Relaxed structures: Fm-3m Pt(111) on P63/m Si3N4(0001)

7 cells of Pt(111) on 1 of Si3N4(0001), with [12-3] along [11-20]; the film is strained by +3.2% and +3.2% in the plane and −3.8% along its normal. The learned potential PET-MAD placed the film on the substrate, for up to three pairs of terminations. DFT then relaxed up to 6 Å on each side of the interface, with the rest of the substrate held and the rest of the film rigid, and the same atoms of each slab alone.

The strained slab of Fm-3m Pt(111) alone (Pt42), relaxed in r2SCAN+rVV10:
42
Lattice="7.5971 0 0 -3.7985 6.5793 0 0 0 24" pbc="T T F"
Pt 4.341 0.621 6.581
Pt -0.543 1.561 6.581
Pt 2.171 2.501 6.581
Pt 4.884 3.44 6.581
Pt 0 4.38 6.581
Pt 2.713 5.32 6.581
Pt -2.17 6.26 6.581
Pt 5.967 0.303 8.784
Pt 1.083 1.243 8.784
Pt 3.797 2.183 8.784
Pt -1.087 3.123 8.784
Pt 1.626 4.063 8.784
Pt 4.339 5.003 8.784
Pt -0.544 5.943 8.784
Pt 2.713 0.928 10.933
Pt 5.426 1.868 10.933
Pt 0.543 2.808 10.933
Pt 3.256 3.748 10.933
Pt -1.628 4.688 10.933
Pt 1.085 5.628 10.933
Pt 3.799 6.568 10.933
Pt 4.342 0.617 13.084
Pt -0.542 1.557 13.084
Pt 2.171 2.497 13.084
Pt 4.885 3.437 13.084
Pt 0.001 4.377 13.084
Pt 2.714 5.316 13.084
Pt -2.17 6.256 13.084
Pt 5.971 0.305 15.245
Pt 1.087 1.245 15.245
Pt 3.8 2.185 15.245
Pt -1.084 3.125 15.245
Pt 1.63 4.065 15.245
Pt 4.343 5.005 15.245
Pt -0.541 5.945 15.245
Pt 2.715 0.935 17.444
Pt 5.428 1.875 17.444
Pt 0.545 2.815 17.444
Pt 3.258 3.755 17.444
Pt -1.626 4.694 17.444
Pt 1.087 5.634 17.444
Pt 3.8 6.574 17.444
